Mg4FeSTe4 (I-4)

This crystal was derived from Mg4MnSTe4 (I-4; itself a constructed crystal) by replacing Mn by Fe.

r2SCAN: meta-GGA DFT (VASP), gave the structure
PBEsol: plane-wave DFT (Quantum ESPRESSO), relaxed for itself
PET-OMat-S: machine-learned potential, relaxed for itself

Computing times, on virtual CPUs of a shared Intel Xeon server
Method | k-points | One run
r2SCAN (VASP) | 6×6×6 | not given
PBEsol (Quantum ESPRESSO) | 6×6×6 | 3.3 min on 16 CPUs
mBEEF (VASP) | 6×6×6 | not given
HSE06 (VASP) | 6×6×6 | not given
PET-OMat-S | n/a | under 1 s on 1 CPU
PBEsol+DMFT (w2dynamics) | 6×6×6 | not given
One run is the wall time to compute the 10-atom cell from scratch, at fixed geometry with those k-points, plus any analysis of its bands, orbitals and charges, which differs between methods. HSE06 (VASP) takes its exact exchange from every second k-point along each axis. DMFT's k-points and times are for primitive cells, which can have fewer atoms, and one run covers its bands and all the iterations of its loop.

The formation energy's elemental references include the S8 molecule. The density of states is a broadened average over interpolated bands, and can be 20% or more from the value at the Fermi level itself. The spins were started parallel, and another order may lie lower. A review of the runs doubts the band gap from PBEsol+DMFT (w2dynamics), as the run may have ended in a false, metastable or unconverged electronic or spin state.

The crystal is tetragonal (I-4). Its primitive cell in fractional coordinates:
a, b, c = 7.623, 7.623, 7.623 Å; α, β, γ = 99.68°, 99.68°, 131.58°
Mg 0.6178 0.8398 0.4049
Mg 0.7872 0.3822 0.2221
Mg 0.4349 0.2128 0.5951
Mg 0.1602 0.5651 0.7779
S 0.75 0.25 0.5
Fe 0 0 0
Te 0.3374 0.0411 0.8973
Te 0.5599 0.6626 0.7037
Te 0.1438 0.4401 0.1027
Te 0.9589 0.8562 0.2963

At 0 K, PET-OMat-S finds no imaginary vibration in a supercell of 80 atoms.

Property | r2SCAN | PBEsol | PET-OMat-S
Formation energy (eV/atom) | −0.911 | −0.661 | −0.729
Spin moment per atom (μB) | 0.40 | 0.40 | n/a
Volume per atom (Å³) | 30.22 | 29.66 | 30.73
Bulk modulus (GPa) | n/a | n/a | 38
Density of states at E_F (states/eV per atom) | 0.52 | 0.51 | n/a

It has no band gap in r2SCAN, and the states at the Fermi level are mainly Fe d. Dynamical mean-field theory (PBEsol+DMFT in w2dynamics; U = 6.6 eV and J = 0.82 eV on Fe d; a static U of 3 eV on S p and 2 eV on Te p) describes the paramagnet at 600 K. Such results depend on U and J, and a gap is typically 0.6 eV off. The paramagnet is an insulator, whose states are 67% Fe d just below the gap and 42% just above. It has a gap of about 1.6 eV and unscreened d moments of up to 3.9 μB.